Relaxed surfaces of Al3BS6 (Pmn21)

Miller indices refer to the conventional cell with roughly a = 10.8 Å, b = 6.2 Å, c = 5.8 Å. A slab's termination, or an adsorbate's site, needn't be the most stable one. Unless it was free, the lattice is the bulk crystal's, which may come from another functional.

A (110) slab (12 Al, 4 B and 24 S atoms), relaxed in r2SCAN with the first 16 atoms held:
40
Lattice="5.9546 0 0 0 12.7573 0 0 0 25.3998" pbc="T T F"
S 3.68 2.828 10.728
S 0.628 4.905 10.689
Al 2.931 5.003 10.844
Al 5.909 12.314 12.321
S 0.703 1.731 12.437
S 3.606 12.412 12.476
Al 2.999 1.835 12.68
S 3.242 6.153 12.665
S 0.855 8.134 12.72
B 1.556 6.58 13.342
S 0.703 11.485 14.334
S 3.832 2.846 14.447
Al 0.021 9.296 14.393
S 0.855 5.352 14.478
Al 2.999 11.659 14.533
S 3.68 9.47 14.591
S 0.578 4.834 6.962
B 0.522 3.382 7.786
S 4.082 10.085 8.204
S 0.489 1.851 8.524
S 0.921 8.121 8.682
Al 0.043 6.172 8.884
S 3.738 6.114 8.975
Al 3.043 8.417 9.289
B 4.68 10.312 9.91
S 0.122 11.509 10.267
Al 5.941 2.767 10.563
S 3.915 9.264 11.169
B 4.311 1.687 15.757
S 3.698 6.155 16.056
Al 5.951 6.466 16.177
S 3.671 0.074 16.274
S 0.693 8.622 16.42
Al 3.013 8.319 16.518
S 5.796 2.235 16.754
Al 5.293 3.888 18.049
S 0.67 5.692 18.195
Al 3.01 6.059 18.288
S 3.307 8.224 18.698
S 3.596 4.194 19.33
